Relaxed surfaces of RhCAg2O2F6 (P-1)

Miller indices refer to the conventional cell with roughly a = 5.5 Å, b = 5.6 Å, c = 6.9 Å, alpha = 88.2°, beta = 96.6°, gamma = 112.1°. A slab's termination, or an adsorbate's site, needn't be the most stable one. Unless it was free, the lattice is the bulk crystal's, which may come from another functional.

A (001) slab (8 Ag, 4 C, 24 F, 8 O and 4 Rh atoms), relaxed in r2SCAN:
48
Lattice="5.5563 0 0 -1.2951 10.5493 0 0 0 28.2203" pbc="T T F"
O 1.877 8.409 7.179
C 2.852 7.838 7.43
O 3.84 7.262 7.652
F 1.459 6.485 9.411
F 4.814 1.257 9.549
F 3.801 4.965 9.846
F 1.33 3.723 9.896
F 3.436 9.034 9.888
F 0.337 10.342 9.871
Ag -0.653 7.225 10.024
Ag 2.74 1.948 10.267
Rh 2.137 5.274 10.739
Rh 5.529 0.004 10.804
Ag 1.475 8.583 11.427
Ag 4.938 3.371 11.453
F 0.476 5.591 11.643
F 2.96 6.813 11.589
F 3.872 0.222 11.739
F 0.771 1.525 11.722
F 2.798 4.065 12.079
F -0.613 9.294 12.068
O 0.405 3.37 13.898
O 2.532 8.513 13.86
C 1.382 2.784 14.127
C 3.51 7.927 14.086
O 4.486 7.342 14.315
O 2.359 2.199 14.354
F 2.094 6.654 16.139
F -0.05 1.426 16.152
F 4.121 9.193 16.489
F 1.019 10.496 16.477
F 1.927 3.903 16.622
F 4.413 5.122 16.575
Ag 3.414 2.133 16.792
Ag -0.051 7.343 16.764
Rh 0.657 0.163 17.412
Rh 2.752 5.439 17.476
Ag 2.152 8.767 17.94
Ag -0.012 3.49 18.189
F 4.553 0.371 18.344
F 1.454 1.68 18.333
F 3.56 6.989 18.322
F 1.087 5.751 18.368
F 0.075 9.456 18.664
F 3.425 4.223 18.802
O 1.047 3.454 20.566
C 2.033 2.874 20.79
O 3.005 2.299 21.041
